Relaxed structures: Pm-3m YB6(111) on P63mc ZnO(11-20)

2 cells of YB6(111) on 2 of ZnO(11-20), with [10-1] along [1-100]; the film is strained by +4.0% and −3.1% in the plane and −0.3% along its normal. The learned potential PET-MAD placed the film on the substrate, for up to three pairs of terminations. DFT then relaxed up to 6 Å on each side of the interface, with the rest of the substrate held and the rest of the film rigid, and the same atoms of each slab alone.

The interface (60 B, 56 O, 10 Y and 56 Zn atoms), relaxed in r2SCAN+rVV10:
182
Lattice="0 5.5981 0 -10.4037 0 0 0 0 46.08" pbc="T T F"
O -7.161 0.98 6.701
O -1.96 0.98 6.701
O -9.762 4.628 6.703
O -4.56 4.628 6.703
Zn -5.339 0.711 6.947
Zn -0.137 0.711 6.947
Zn -7.939 4.895 6.949
Zn -2.737 4.895 6.949
O -9.773 1.843 8.322
O -4.571 1.843 8.322
Zn -7.803 1.911 8.271
Zn -2.601 1.911 8.271
Zn -5.202 3.692 8.27
Zn 0 3.692 8.27
O -7.171 3.761 8.321
O -1.97 3.761 8.321
O -7.186 0.95 9.919
O -1.984 0.95 9.919
O -9.786 4.651 9.92
O -4.584 4.651 9.92
Zn -5.211 0.916 9.953
Zn -0.009 0.916 9.953
Zn -7.811 4.683 9.954
Zn -2.61 4.683 9.954
O -9.776 1.866 11.542
Zn -7.801 1.866 11.542
O -4.574 1.866 11.542
Zn -2.599 1.866 11.542
Zn -10.402 3.732 11.542
O -7.175 3.732 11.542
Zn -5.2 3.732 11.542
O -1.974 3.732 11.542
Zn -10.402 0.933 13.158
O -7.175 0.933 13.158
Zn -5.2 0.933 13.158
O -1.974 0.933 13.158
O -9.776 4.665 13.158
Zn -7.801 4.665 13.158
O -4.574 4.665 13.158
Zn -2.599 4.665 13.158
O -9.776 1.866 14.774
Zn -7.801 1.866 14.774
O -4.574 1.866 14.774
Zn -2.599 1.866 14.774
Zn -10.402 3.732 14.774
O -7.175 3.732 14.774
Zn -5.2 3.732 14.774
O -1.974 3.732 14.774
Zn -10.402 0.933 16.39
O -7.175 0.933 16.39
Zn -5.2 0.933 16.39
O -1.974 0.933 16.39
O -9.776 4.665 16.39
Zn -7.801 4.665 16.39
O -4.574 4.665 16.39
Zn -2.599 4.665 16.39
O -9.776 1.866 18.006
Zn -7.801 1.866 18.006
O -4.574 1.866 18.006
Zn -2.599 1.866 18.006
Zn -10.402 3.732 18.006
O -7.175 3.732 18.006
Zn -5.2 3.732 18.006
O -1.974 3.732 18.006
Zn -10.402 0.933 19.622
O -7.175 0.933 19.622
Zn -5.2 0.933 19.622
O -1.974 0.933 19.622
O -9.776 4.665 19.622
Zn -7.801 4.665 19.622
O -4.574 4.665 19.622
Zn -2.599 4.665 19.622
O -9.776 1.866 21.238
Zn -7.801 1.866 21.238
O -4.574 1.866 21.238
Zn -2.599 1.866 21.238
Zn -10.402 3.732 21.238
O -7.175 3.732 21.238
Zn -5.2 3.732 21.238
O -1.974 3.732 21.238
O -1.977 0.924 22.842
Zn -0.006 0.938 22.85
Zn -7.811 4.669 22.84
O -4.581 4.691 22.833
Zn -2.61 4.666 22.835
O -7.19 0.934 22.859
Zn -5.217 0.95 22.853
O -9.783 4.672 22.851
Zn -2.638 1.851 24.436
O -1.984 3.699 24.43
Zn -0.019 3.721 24.434
Zn -5.237 3.756 24.416
O -9.804 1.861 24.489
Zn -7.832 1.859 24.47
O -4.606 1.903 24.469
O -7.203 3.721 24.457
O -2.019 0.85 26.013
Zn -2.635 4.604 26.032
O -9.77 4.689 26.048
O -4.595 4.768 25.985
O -7.206 0.912 26.071
Zn -0.067 0.946 26.09
Zn -5.245 1.034 26.117
Zn -7.785 4.645 26.078
O -1.982 3.512 27.506
O -7.229 3.578 27.638
Zn -10.347 3.832 27.612
Zn -5.118 3.941 27.612
Zn -2.668 1.581 27.679
O -9.771 1.836 27.704
O -4.584 2.049 27.679
Zn -7.743 1.615 27.826
B -1.639 3.327 28.959
B -7.055 4.154 29.018
B -10.399 2.123 29.063
B -6.933 0.245 29.385
B -5.482 5.043 29.387
B -1.546 1.604 29.478
Y -4.967 2.071 29.862
B -2.397 4.303 30.139
B -7.683 3.153 30.225
B -4.001 5.078 30.161
Y -10.038 5.294 30.155
B -2.447 0.48 30.277
B -7.685 1.382 30.315
B -9.2 2.296 30.254
B -3.497 4.19 31.592
B -3.528 0.334 31.669
B -8.74 1.498 31.74
B -7.197 2.334 31.707
B -8.721 3.22 31.652
B -2.004 5.065 31.696
Y -6.325 5.078 31.976
Y -1.617 2.259 32.239
B -4.318 1.393 32.649
B -5.824 2.3 32.616
B -4.29 3.149 32.601
B -9.501 4.273 32.644
B -0.644 5.106 32.642
B -9.52 0.419 32.701
B -5.338 3.179 34.037
B -0.172 0.363 34.07
B -5.354 1.442 34.054
B -3.826 2.308 34.063
B -0.148 4.231 34.054
B -9.043 5.107 34.088
Y -8.336 2.308 34.544
Y -3.134 5.107 34.544
B -6.144 0.368 35.004
B -0.944 1.441 35.002
B -2.46 2.306 34.978
B -0.942 3.168 35.004
B -6.146 4.24 35.002
B -7.662 5.105 34.978
B -7.178 0.38 36.405
B -1.981 1.427 36.404
B -0.443 2.302 36.406
B -1.976 3.179 36.405
B -7.183 4.226 36.404
B -5.645 5.101 36.406
Y -4.721 2.307 36.804
Y -9.923 5.106 36.804
B -9.474 2.301 37.3
B -4.272 5.1 37.3
B -2.768 0.357 37.355
B -7.968 1.448 37.356
B -7.97 3.156 37.355
B -2.766 4.247 37.356
B -3.817 0.363 38.783
B -9.019 1.441 38.782
B -7.553 2.305 38.823
B -9.019 3.162 38.783
B -3.817 4.24 38.782
B -2.351 5.104 38.823
Y -1.338 2.299 38.91
Y -6.54 5.098 38.91
B -9.899 0.301 39.482
B -4.703 1.502 39.481
B -6.084 2.302 39.489
B -4.697 3.1 39.482
B -9.905 4.301 39.481
B -0.882 5.101 39.489

The strained slab of Pm-3m YB6(111) alone (60 B and 10 Y atoms), relaxed in r2SCAN+rVV10:
70
Lattice="0 5.5981 0 -10.4037 0 0 0 0 23.04" pbc="T T F"
B -6.749 0.322 6.527
B -1.548 1.502 6.527
B -0.174 2.311 6.469
B -1.547 3.121 6.527
B -6.749 4.301 6.527
B -5.376 5.11 6.469
Y -4.971 2.312 7.093
Y -10.173 5.111 7.093
B -9.115 2.312 7.181
B -3.913 5.111 7.181
B -2.435 0.382 7.27
B -7.637 1.442 7.27
B -7.637 3.181 7.27
B -2.435 4.241 7.27
B -3.528 0.375 8.658
B -8.731 1.449 8.658
B -7.214 2.311 8.741
B -8.73 3.175 8.658
B -3.529 4.248 8.658
B -2.013 5.11 8.741
Y -1.495 2.311 9.275
Y -6.694 5.11 9.275
B -9.521 0.389 9.629
B -4.318 1.435 9.629
B -5.842 2.311 9.646
B -4.319 3.188 9.629
B -9.52 4.234 9.629
B -0.64 5.11 9.646
B -0.137 0.379 11.054
B -5.337 1.445 11.056
B -3.818 2.313 11.057
B -5.338 3.178 11.054
B -0.135 4.244 11.056
B -9.02 5.112 11.057
Y -8.322 2.315 11.529
Y -3.12 5.114 11.529
B -6.13 0.376 11.989
B -0.93 1.448 11.987
B -2.446 2.313 11.962
B -0.929 3.175 11.989
B -6.132 4.247 11.987
B -7.648 5.112 11.962
B -7.165 0.387 13.39
B -1.967 1.434 13.388
B -0.43 2.309 13.39
B -1.963 3.186 13.39
B -7.169 4.233 13.388
B -5.632 5.108 13.39
Y -4.707 2.314 13.789
Y -9.909 5.113 13.789
B -2.755 0.364 14.339
B -7.954 1.455 14.341
B -9.46 2.308 14.285
B -7.957 3.164 14.339
B -2.752 4.255 14.341
B -4.258 5.107 14.285
B -3.804 0.371 15.767
B -9.005 1.448 15.767
B -7.539 2.313 15.807
B -9.005 3.17 15.767
B -3.803 4.247 15.767
B -2.337 5.112 15.807
Y -1.324 2.306 15.895
Y -6.526 5.105 15.895
B -9.885 0.309 16.467
B -4.689 1.509 16.465
B -6.07 2.31 16.474
B -4.684 3.108 16.467
B -9.891 4.308 16.465
B -0.868 5.109 16.474
